Relaxed surfaces of ZnGeO3 (R-3)

Miller indices refer to the conventional cell with roughly a = 5.0 Å, c = 14.1 Å. A slab's termination, or an adsorbate's site, needn't be the most stable one. Unless it was free, the lattice is the bulk crystal's, which may come from another functional.

A (0001) slab with H2O added as an adsorbate (12 Ge, 2 H, 37 O and 12 Zn atoms), relaxed in r2SCAN with the first 30 atoms held:
63
Lattice="0 8.6017 0 -7.4493 4.3009 0 0 0 22.2294" pbc="T T F"
Zn 0 0 6.205
Zn -2.483 4.301 6.205
Zn -4.966 8.602 6.205
O -1.577 2.681 6.482
O -4.339 4.326 6.482
O -6.499 5.895 6.482
O -1.533 5.895 6.482
O -4.06 6.982 6.482
O -6.822 8.627 6.482
O -1.856 8.627 6.482
O -4.016 10.196 6.482
O -6.543 11.283 6.482
Ge -4.966 2.867 7.438
Ge 0 2.867 7.438
Ge -2.483 7.168 7.438
Ge -2.483 1.434 7.597
Ge -4.966 5.734 7.597
Ge 0 5.734 7.597
O -0.868 1.597 8.592
O -3.432 2.751 8.592
O -5.633 4.254 8.592
O -0.666 4.254 8.592
O -3.351 5.898 8.592
O -5.915 7.052 8.592
O -0.949 7.052 8.592
O -3.149 8.555 8.592
O -5.834 10.199 8.592
Zn 0 0 9.425
Zn -2.483 4.301 9.425
Zn -4.966 8.602 9.425
Zn -0.005 2.871 10.294
Zn -2.491 7.163 10.293
Zn -4.974 11.468 10.339
O -1.82 2.915 11.121
O -4.013 4.433 11.13
O -6.595 5.573 11.12
O -1.548 8.709 11.138
O -4.109 9.848 11.119
O -6.804 11.509 11.129
O -1.631 5.579 11.169
O -4.297 7.202 11.161
O -6.514 8.712 11.16
Ge -4.987 5.722 12.123
Ge -2.497 10.032 12.119
Ge -0.002 5.736 12.151
Ge -2.495 4.283 12.286
Ge -4.975 8.606 12.301
Ge -0.006 8.595 12.283
O -0.96 1.268 13.238
O -3.135 2.821 13.207
O -5.879 4.474 13.21
O -0.923 4.479 13.264
O -3.454 5.54 13.306
O -5.596 7.135 13.256
O -0.633 7.142 13.259
O -3.397 8.785 13.252
O -5.915 9.885 13.258
Zn -0.005 2.859 13.491
Zn -2.494 7.158 13.475
Zn -4.993 11.459 13.777
H -4.11 4.668 14.951
O -4.337 3.885 15.5
H -3.476 3.499 15.701

A (0001) slab with H2O added as an adsorbate (12 Ge, 2 H, 37 O and 12 Zn atoms), relaxed in r2SCAN with the first 30 atoms held:
63
Lattice="0 8.6017 0 -7.4493 4.3009 0 0 0 22.2294" pbc="T T F"
Zn 0 0 6.205
Zn -2.483 4.301 6.205
Zn -4.966 8.602 6.205
O -1.577 2.681 6.482
O -4.339 4.326 6.482
O -6.499 5.895 6.482
O -1.533 5.895 6.482
O -4.06 6.982 6.482
O -6.822 8.627 6.482
O -1.856 8.627 6.482
O -4.016 10.196 6.482
O -6.543 11.283 6.482
Ge -4.966 2.867 7.438
Ge 0 2.867 7.438
Ge -2.483 7.168 7.438
Ge -2.483 1.434 7.597
Ge -4.966 5.734 7.597
Ge 0 5.734 7.597
O -0.868 1.597 8.592
O -3.432 2.751 8.592
O -5.633 4.254 8.592
O -0.666 4.254 8.592
O -3.351 5.898 8.592
O -5.915 7.052 8.592
O -0.949 7.052 8.592
O -3.149 8.555 8.592
O -5.834 10.199 8.592
Zn 0 0 9.425
Zn -2.483 4.301 9.425
Zn -4.966 8.602 9.425
Zn -4.969 2.878 10.294
Zn -0.001 2.875 10.339
Zn -2.482 7.172 10.294
O -1.836 2.935 11.121
O -6.573 5.561 11.132
O -4.296 7.227 11.122
O -6.5 8.742 11.127
O -1.537 8.721 11.122
O -4.101 9.89 11.137
O -4.035 4.424 11.167
O -1.62 5.585 11.158
O -6.773 11.525 11.164
Ge -2.482 1.448 12.122
Ge -0.001 5.734 12.148
Ge -4.973 5.76 12.129
Ge -0.014 0.017 12.284
Ge -2.481 4.309 12.303
Ge -4.973 8.613 12.279
O -0.957 1.298 13.209
O -5.61 7.164 13.211
O -3.395 8.8 13.239
O -3.113 2.851 13.253
O -5.899 4.519 13.307
O -0.902 4.481 13.257
O -3.443 5.586 13.262
O -0.628 7.156 13.258
O -5.917 9.88 13.258
Zn -4.972 2.882 13.478
Zn -2.485 7.183 13.493
Zn -0.022 2.881 13.775
H -6.482 5.426 14.968
O -6.783 6.183 15.516
H -5.96 6.634 15.737

A (0001) slab with NH3 added as an adsorbate (12 Ge, 3 H, 1 N, 36 O and 12 Zn atoms), relaxed in r2SCAN with the first 30 atoms held:
64
Lattice="0 8.6017 0 -7.4493 4.3009 0 0 0 22.2294" pbc="T T F"
Zn 0 0 6.205
Zn -2.483 4.301 6.205
Zn -4.966 8.602 6.205
O -1.577 2.681 6.482
O -4.339 4.326 6.482
O -6.499 5.895 6.482
O -1.533 5.895 6.482
O -4.06 6.982 6.482
O -6.822 8.627 6.482
O -1.856 8.627 6.482
O -4.016 10.196 6.482
O -6.543 11.283 6.482
Ge -4.966 2.867 7.438
Ge 0 2.867 7.438
Ge -2.483 7.168 7.438
Ge -2.483 1.434 7.597
Ge -4.966 5.734 7.597
Ge 0 5.734 7.597
O -0.868 1.597 8.592
O -3.432 2.751 8.592
O -5.633 4.254 8.592
O -0.666 4.254 8.592
O -3.351 5.898 8.592
O -5.915 7.052 8.592
O -0.949 7.052 8.592
O -3.149 8.555 8.592
O -5.834 10.199 8.592
Zn 0 0 9.425
Zn -2.483 4.301 9.425
Zn -4.966 8.602 9.425
Zn -4.967 2.867 10.292
Zn 0 2.867 10.337
Zn -2.484 7.168 10.289
O -1.833 2.917 11.124
O -6.578 5.556 11.125
O -1.621 5.578 11.137
O -4.293 7.215 11.138
O -6.491 8.729 11.125
O -1.539 8.71 11.137
O -4.026 4.412 11.154
O -4.1 9.881 11.153
O -6.775 11.511 11.154
Ge -2.476 1.438 12.133
Ge -4.976 5.739 12.134
Ge -0.002 5.724 12.133
Ge -0.003 0.008 12.29
Ge -2.476 4.298 12.29
Ge -4.974 8.595 12.29
O -0.948 1.283 13.229
O -0.899 4.478 13.229
O -5.606 7.14 13.23
O -3.101 2.843 13.264
O -5.88 4.495 13.265
O -3.436 5.567 13.257
O -0.622 7.144 13.256
O -3.395 8.792 13.256
O -5.921 9.864 13.265
Zn -2.484 7.168 13.447
Zn -4.967 11.469 13.439
Zn -0.002 2.866 13.77
N -0.014 2.863 15.833
H -0.805 2.334 16.179
H -0.08 3.812 16.181
H -6.612 6.745 16.186

A (0001) slab (12 Ge, 36 O and 12 Zn atoms), relaxed in HSE06+D4 with the first 30 atoms held:
60
Lattice="0 8.6017 0 -7.4493 4.3009 0 0 0 22.2294" pbc="T T F"
Zn 0 0 6.205
Zn -2.483 4.301 6.205
Zn -4.966 8.602 6.205
O -1.577 2.681 6.482
O -4.339 4.326 6.482
O -6.499 5.895 6.482
O -1.533 5.895 6.482
O -4.06 6.982 6.482
O -6.822 8.627 6.482
O -1.856 8.627 6.482
O -4.016 10.196 6.482
O -6.543 11.283 6.482
Ge -4.966 2.867 7.438
Ge 0 2.867 7.438
Ge -2.483 7.168 7.438
Ge -2.483 1.434 7.597
Ge -4.966 5.734 7.597
Ge 0 5.734 7.597
O -0.868 1.597 8.592
O -3.432 2.751 8.592
O -5.633 4.254 8.592
O -0.666 4.254 8.592
O -3.351 5.898 8.592
O -5.915 7.052 8.592
O -0.949 7.052 8.592
O -3.149 8.555 8.592
O -5.834 10.199 8.592
Zn 0 0 9.425
Zn -2.483 4.301 9.425
Zn -4.966 8.602 9.425
Zn -4.966 2.867 10.297
Zn 0 2.867 10.297
Zn -2.483 7.168 10.297
O -1.818 2.914 11.126
O -4.017 4.418 11.126
O -6.581 5.571 11.126
O -1.615 5.571 11.126
O -4.301 7.215 11.126
O -6.5 8.719 11.126
O -1.534 8.719 11.126
O -4.098 9.871 11.126
O -6.784 11.516 11.126
Ge -2.483 1.434 12.108
Ge -4.966 5.734 12.108
Ge 0 5.734 12.108
Ge 0 0 12.268
Ge -2.483 4.301 12.268
Ge -4.966 8.602 12.268
O -0.95 1.272 13.216
O -3.11 2.842 13.216
O -5.872 4.488 13.216
O -0.906 4.488 13.216
O -3.434 5.573 13.216
O -5.593 7.143 13.216
O -0.626 7.143 13.216
O -3.389 8.789 13.216
O -5.917 9.874 13.216
Zn -4.966 2.867 13.505
Zn 0 2.867 13.505
Zn -2.483 7.168 13.505

A (0001) slab with H2O added as an adsorbate (12 Ge, 2 H, 37 O and 12 Zn atoms), relaxed in HSE06+D4 with the first 30 atoms held:
63
Lattice="0 8.6017 0 -7.4493 4.3009 0 0 0 22.2294" pbc="T T F"
Zn 0 0 6.205
Zn -2.483 4.301 6.205
Zn -4.966 8.602 6.205
O -1.577 2.681 6.482
O -4.339 4.326 6.482
O -6.499 5.895 6.482
O -1.533 5.895 6.482
O -4.06 6.982 6.482
O -6.822 8.627 6.482
O -1.856 8.627 6.482
O -4.016 10.196 6.482
O -6.543 11.283 6.482
Ge -4.966 2.867 7.438
Ge 0 2.867 7.438
Ge -2.483 7.168 7.438
Ge -2.483 1.434 7.597
Ge -4.966 5.734 7.597
Ge 0 5.734 7.597
O -0.868 1.597 8.592
O -3.432 2.751 8.592
O -5.633 4.254 8.592
O -0.666 4.254 8.592
O -3.351 5.898 8.592
O -5.915 7.052 8.592
O -0.949 7.052 8.592
O -3.149 8.555 8.592
O -5.834 10.199 8.592
Zn 0 0 9.425
Zn -2.483 4.301 9.425
Zn -4.966 8.602 9.425
Zn -7.447 7.163 10.276
Zn -2.482 7.155 10.275
Zn -4.966 11.458 10.321
O -1.814 2.903 11.105
O -4.002 4.425 11.11
O -6.586 5.561 11.101
O -1.621 5.565 11.146
O -4.29 7.191 11.142
O -6.501 8.705 11.136
O -1.536 8.702 11.117
O -4.099 9.836 11.101
O -6.797 11.498 11.112
Ge -4.978 5.712 12.091
Ge -7.443 10.026 12.118
Ge -2.488 10.021 12.089
Ge -2.486 4.272 12.259
Ge -4.966 8.594 12.274
Ge -7.447 12.885 12.256
O -0.951 1.257 13.2
O -3.127 2.81 13.17
O -5.87 4.463 13.17
O -0.913 4.468 13.223
O -5.589 7.123 13.216
O -0.625 7.13 13.218
O -3.388 8.774 13.213
O -5.908 9.872 13.219
O -3.446 5.53 13.266
Zn -2.486 7.148 13.45
Zn -7.446 7.148 13.467
Zn -4.983 11.449 13.733
H -4.086 4.665 14.91
O -4.313 3.89 15.464
H -3.462 3.503 15.688

A (0001) slab with H2O added as an adsorbate (12 Ge, 2 H, 37 O and 12 Zn atoms), relaxed in HSE06+D4 with the first 30 atoms held:
63
Lattice="0 8.6017 0 -7.4493 4.3009 0 0 0 22.2294" pbc="T T F"
Zn 0 0 6.205
Zn -2.483 4.301 6.205
Zn -4.966 8.602 6.205
O -1.577 2.681 6.482
O -4.339 4.326 6.482
O -6.499 5.895 6.482
O -1.533 5.895 6.482
O -4.06 6.982 6.482
O -6.822 8.627 6.482
O -1.856 8.627 6.482
O -4.016 10.196 6.482
O -6.543 11.283 6.482
Ge -4.966 2.867 7.438
Ge 0 2.867 7.438
Ge -2.483 7.168 7.438
Ge -2.483 1.434 7.597
Ge -4.966 5.734 7.597
Ge 0 5.734 7.597
O -0.868 1.597 8.592
O -3.432 2.751 8.592
O -5.633 4.254 8.592
O -0.666 4.254 8.592
O -3.351 5.898 8.592
O -5.915 7.052 8.592
O -0.949 7.052 8.592
O -3.149 8.555 8.592
O -5.834 10.199 8.592
Zn 0 0 9.425
Zn -2.483 4.301 9.425
Zn -4.966 8.602 9.425
Zn -4.981 2.88 10.275
Zn -0.015 2.877 10.322
Zn -2.494 7.174 10.277
O -1.854 2.939 11.101
O -6.586 5.561 11.113
O -1.633 5.584 11.137
O -4.313 7.231 11.1
O -6.515 8.747 11.11
O -1.551 8.726 11.105
O -4.114 9.89 11.117
O -6.79 11.53 11.142
O -4.051 4.428 11.151
Ge -2.497 1.452 12.092
Ge -0.016 5.738 12.117
Ge -4.986 5.765 12.097
Ge -0.029 0.02 12.258
Ge -2.497 4.313 12.277
Ge -4.988 8.617 12.252
O -0.972 1.304 13.169
O -3.129 2.855 13.215
O -0.917 4.485 13.22
O -3.458 5.592 13.223
O -5.624 7.167 13.169
O -0.643 7.159 13.218
O -3.409 8.804 13.201
O -5.932 9.886 13.219
O -5.914 4.525 13.271
Zn -4.988 2.887 13.451
Zn -2.499 7.188 13.469
Zn -0.034 2.883 13.738
H -6.462 5.421 14.897
O -6.771 6.156 15.466
H -5.958 6.61 15.706

A (0001) slab with NH3 added as an adsorbate (12 Ge, 3 H, 1 N, 36 O and 12 Zn atoms), relaxed in HSE06+D4 with the first 30 atoms held:
64
Lattice="0 8.6017 0 -7.4493 4.3009 0 0 0 22.2294" pbc="T T F"
Zn 0 0 6.205
Zn -2.483 4.301 6.205
Zn -4.966 8.602 6.205
O -1.577 2.681 6.482
O -4.339 4.326 6.482
O -6.499 5.895 6.482
O -1.533 5.895 6.482
O -4.06 6.982 6.482
O -6.822 8.627 6.482
O -1.856 8.627 6.482
O -4.016 10.196 6.482
O -6.543 11.283 6.482
Ge -4.966 2.867 7.438
Ge 0 2.867 7.438
Ge -2.483 7.168 7.438
Ge -2.483 1.434 7.597
Ge -4.966 5.734 7.597
Ge 0 5.734 7.597
O -0.868 1.597 8.592
O -3.432 2.751 8.592
O -5.633 4.254 8.592
O -0.666 4.254 8.592
O -3.351 5.898 8.592
O -5.915 7.052 8.592
O -0.949 7.052 8.592
O -3.149 8.555 8.592
O -5.834 10.199 8.592
Zn 0 0 9.425
Zn -2.483 4.301 9.425
Zn -4.966 8.602 9.425
Zn -4.961 2.871 10.275
Zn -7.444 7.172 10.321
Zn -2.478 7.172 10.272
O -1.828 2.922 11.107
O -4.017 4.418 11.133
O -6.571 5.559 11.108
O -1.613 5.581 11.12
O -4.288 7.22 11.119
O -6.483 8.735 11.106
O -1.531 8.716 11.119
O -4.092 9.884 11.136
O -6.772 11.516 11.135
Ge -2.469 1.441 12.104
Ge -4.968 5.743 12.103
Ge -7.444 10.03 12.103
Ge -7.445 4.313 12.265
Ge -2.469 4.303 12.265
Ge -4.966 8.6 12.265
O -0.942 1.286 13.192
O -3.094 2.847 13.227
O -5.872 4.499 13.227
O -0.892 4.484 13.192
O -3.429 5.571 13.219
O -5.597 7.143 13.192
O -0.615 7.148 13.22
O -3.387 8.796 13.22
O -5.914 9.869 13.227
Zn -4.96 2.871 13.415
Zn -2.477 7.171 13.42
Zn -7.443 7.172 13.725
N -0.006 2.868 15.796
H -0.788 2.323 16.133
H -0.09 3.815 16.141
H -6.597 6.766 16.147
